Relaxed crystal structures

Cs2NiFeO4 (P2221), relaxed in r2SCAN+U:
{"group": "P222_1", "cell": {"a": 5.939, "b": 8.215, "c": 5.935}, "sites": [["Fe", "2c", 0, 0.8719, 0.25], ["Ni", "2d", 0.5, 0.6217, 0.25], ["Cs", "2c", 0, 0.3786, 0.25], ["Cs", "2d", 0.5, 0.1293, 0.25], ["O", "2a", 0.0657, 0, 0], ["O", "2b", 0.4254, 0.5, 0], ["O", "4e", 0.2508, 0.2542, 0.6813]]}

Cs2NiFeO4 (P-1), relaxed in r2SCAN+U:
{"group": "P-1", "cell": {"a": 5.54, "b": 5.659, "c": 9.075, "alpha": 88.58, "beta": 88.89, "gamma": 85.58}, "sites": [["Cs", "1a", 0, 0, 0], ["Cs", "1h", 0.5, 0.5, 0.5], ["Cs", "2i", 0.0057, 0.4987, 0.2473], ["Ni", "1b", 0, 0, 0.5], ["Ni", "1e", 0.5, 0.5, 0], ["Fe", "2i", 0.4966, 0.0047, 0.7465], ["O", "2i", 0.1884, 0.9821, 0.336], ["O", "2i", 0.2566, 0.0806, 0.6124], ["O", "2i", 0.4646, 0.7083, 0.8327], ["O", "2i", 0.4718, 0.2543, 0.8804]]}
